Relaxed structures: Pm-3n Nb3Pt(111) on Fm-3m Pt(111)

1 cell of Nb3Pt(111) on 7 of Pt(111), with [1-10] along [2-31]; the film is strained by +0.9% and +0.9% in the plane and −1.2% along its normal. The learned potential PET-MAD placed the film on the substrate, for up to three pairs of terminations. DFT then relaxed up to 6 Å on each side of the interface, with the rest of the substrate held and the rest of the film rigid, and the same atoms of each slab alone.

The interface (24 Nb and 50 Pt atoms), relaxed in r2SCAN+rVV10:
74
Lattice="-1.3914 7.2298 0 -5.5655 -4.8199 0 0 0 38.4" pbc="T T F"
Pt -5.564 -1.602 7.289
Pt -2.781 -1.602 7.289
Pt -4.172 0.808 7.289
Pt -1.389 0.808 7.289
Pt -5.564 3.218 7.289
Pt -2.781 3.218 7.289
Pt -1.39 5.628 7.289
Pt -5.565 -3.213 9.58
Pt -4.173 -0.803 9.58
Pt -1.391 -0.803 9.58
Pt -5.565 1.607 9.58
Pt -2.782 1.607 9.58
Pt -4.173 4.017 9.58
Pt -1.39 4.017 9.58
Pt -4.174 -2.41 11.832
Pt -5.566 0 11.832
Pt -2.783 0 11.832
Pt 0 0 11.832
Pt -4.174 2.41 11.832
Pt -1.391 2.41 11.832
Pt -2.783 4.82 11.832
Pt -5.561 -1.609 14.097
Pt -2.784 -1.611 14.071
Pt -4.174 0.805 14.091
Pt -1.387 0.807 14.07
Pt -5.559 3.214 14.092
Pt -2.779 3.206 14.091
Pt -1.382 5.617 14.071
Pt -4.153 -0.809 16.349
Pt -1.378 -0.812 16.307
Pt -5.559 -3.228 16.355
Pt -5.524 1.619 16.383
Pt -2.803 1.618 16.382
Pt -4.162 3.973 16.385
Pt -1.388 4.011 16.355
Pt -4.11 -2.453 18.646
Pt -5.549 0.047 18.645
Pt -2.715 0.057 18.63
Pt -6.917 2.316 18.637
Pt -2.854 4.824 18.64
Pt -1.432 2.369 18.659
Pt -4.165 2.404 20.038
Nb -5.36 -3.404 20.682
Nb -4.091 -0.574 20.675
Nb -1.605 3.951 20.682
Pt -1.372 -0.811 21.358
Nb -5.539 1.19 22.049
Nb -2.411 1.805 22.036
Nb -4.506 4.212 22.047
Pt -5.545 -1.619 22.903
Nb -5.529 -4.432 23.506
Nb -3.115 -0.189 23.5
Nb -2.428 4.599 23.506
Pt -4.153 2.403 24.248
Nb -3.794 -2.22 25.004
Nb -5.893 0.199 25.002
Nb -1.38 1.988 25
Pt -1.369 -0.812 25.76
Nb -3.798 0.579 26.456
Nb -5.908 3.007 26.458
Nb -2.749 3.622 26.46
Pt -5.543 -1.614 27.226
Nb -2.798 -1.989 27.951
Nb -6.587 0.949 27.95
Nb -1.68 1.021 27.95
Pt -4.156 2.403 28.535
Nb -5.088 -3.455 29.415
Nb -4.173 -0.297 29.415
Nb -1.803 3.733 29.421
Pt -1.366 -0.812 30.056
Nb -5.63 1.355 30.755
Nb -2.501 1.648 30.756
Nb -4.329 4.213 30.757
Pt -5.536 -1.613 31.244

The strained slab of Pm-3n Nb3Pt(111) alone (24 Nb and 8 Pt atoms), relaxed in r2SCAN+rVV10:
32
Lattice="-1.3914 7.2298 0 -5.5655 -4.8199 0 0 0 24" pbc="T T F"
Nb -5.528 -3.35 6.749
Nb -4.043 -0.759 6.744
Nb -1.468 4.055 6.754
Pt -1.361 -0.82 7.307
Nb -5.469 1.135 7.981
Nb -2.393 1.86 7.981
Nb -4.564 4.174 7.986
Pt -5.534 -1.628 8.953
Nb -5.528 -4.434 9.462
Nb -3.108 -0.221 9.463
Nb -2.403 4.584 9.465
Pt -4.143 2.388 10.243
Nb -3.754 -2.25 10.963
Nb -5.887 0.228 10.964
Nb -1.395 1.96 10.963
Pt -1.36 -0.826 11.731
Nb -3.79 0.564 12.427
Nb -5.9 2.993 12.429
Nb -2.74 3.607 12.431
Pt -5.534 -1.629 13.197
Nb -2.789 -2.004 13.922
Nb -6.578 0.934 13.921
Nb -1.671 1.007 13.921
Pt -4.147 2.388 14.506
Nb -5.079 -3.47 15.386
Nb -4.164 -0.312 15.386
Nb -1.795 3.718 15.392
Pt -1.358 -0.827 16.027
Nb -5.622 1.341 16.726
Nb -2.492 1.634 16.726
Nb -4.321 4.199 16.728
Pt -5.528 -1.627 17.215

The interface (24 Nb and 50 Pt atoms), relaxed in r2SCAN+rVV10:
74
Lattice="-1.3914 7.2298 0 -5.5655 -4.8199 0 0 0 38.4" pbc="T T F"
Pt -5.564 -1.602 7.354
Pt -2.781 -1.602 7.354
Pt -4.172 0.808 7.354
Pt -1.389 0.808 7.354
Pt -5.564 3.218 7.354
Pt -2.781 3.218 7.354
Pt -1.39 5.628 7.354
Pt -5.565 -3.213 9.645
Pt -4.173 -0.803 9.645
Pt -1.391 -0.803 9.645
Pt -5.565 1.607 9.645
Pt -2.782 1.607 9.645
Pt -4.173 4.017 9.645
Pt -1.39 4.017 9.645
Pt -4.174 -2.41 11.897
Pt -5.566 0 11.897
Pt -2.783 0 11.897
Pt 0 0 11.897
Pt -4.174 2.41 11.897
Pt -1.391 2.41 11.897
Pt -2.783 4.82 11.897
Pt -2.783 -1.607 14.146
Pt -4.163 0.806 14.132
Pt -5.575 3.212 14.129
Pt -1.406 5.603 14.14
Pt -5.576 -1.607 14.174
Pt -1.383 0.8 14.175
Pt -2.761 3.197 14.156
Pt -5.598 1.565 16.347
Pt -1.418 -0.85 16.444
Pt -4.16 -0.781 16.393
Pt -4.132 3.996 16.359
Pt -5.571 -3.197 16.479
Pt -2.732 1.582 16.473
Pt -1.421 3.972 16.548
Pt -4.207 2.408 18.538
Pt -3.941 -2.312 18.571
Pt -1.448 7.1 18.585
Pt -5.516 -0.047 18.715
Pt -2.735 0.149 18.915
Pt -2.592 4.496 19.228
Pt -0.836 2.29 19.838
Pt -5.609 3.265 20.663
Nb -4.323 -0.957 20.882
Nb -1.154 -0.657 20.92
Nb -3.176 2.018 20.894
Pt -1.488 4.142 21.823
Nb -5.246 1.468 22.519
Nb -0.495 1.482 22.492
Nb -4.259 4.591 22.48
Pt -2.844 0.114 23.191
Nb -5.283 -1.325 23.912
Nb -2.887 2.918 23.909
Nb -1.803 5.946 23.94
Pt -5.642 3.325 24.682
Nb -2.512 -1.699 25.391
Nb -4.603 0.712 25.405
Nb -1.467 1.335 25.409
Pt -1.469 4.13 26.166
Nb -4.609 -2.064 26.869
Nb -3.874 2.716 26.865
Nb -1.493 6.919 26.87
Pt -2.861 0.114 27.614
Nb -5.599 0.495 28.381
Nb -1.158 2.301 28.382
Nb -3.214 4.776 28.38
Pt -5.644 3.321 28.876
Nb -4.165 -1.158 29.877
Nb -1.116 -0.381 29.873
Nb -3.304 1.882 29.869
Pt -1.47 4.136 30.499
Nb -5.808 -3.073 31.08
Nb -5.587 1.567 31.081
Nb -4.149 4.263 31.085

The strained slab of Pm-3n Nb3Pt(111) alone (24 Nb and 8 Pt atoms), relaxed in r2SCAN+rVV10:
32
Lattice="-1.3914 7.2298 0 -5.5655 -4.8199 0 0 0 24" pbc="T T F"
Pt -5.634 3.316 6.753
Nb -4.321 -0.892 7.237
Nb -1.259 -0.666 7.24
Nb -2.988 1.873 7.239
Pt -1.465 4.117 7.914
Nb -5.196 1.462 8.57
Nb -0.504 1.452 8.573
Nb -4.257 4.627 8.573
Pt -2.854 0.108 9.447
Nb -5.288 -1.316 10.034
Nb -2.873 2.924 10.039
Nb -1.797 5.941 10.035
Pt -5.638 3.317 10.788
Nb -2.5 -1.728 11.539
Nb -4.617 0.714 11.541
Nb -1.444 1.329 11.539
Pt -1.462 4.123 12.294
Nb -4.601 -2.07 12.997
Nb -3.867 2.71 12.993
Nb -1.486 6.912 12.998
Pt -2.854 0.108 13.743
Nb -5.592 0.488 14.508
Nb -1.151 2.294 14.51
Nb -3.207 4.77 14.508
Pt -5.637 3.315 15.004
Nb -4.158 -1.164 16.005
Nb -1.109 -0.387 16.001
Nb -3.297 1.876 15.997
Pt -1.463 4.13 16.627
Nb -5.801 -3.079 17.208
Nb -5.58 1.56 17.21
Nb -4.142 4.257 17.213
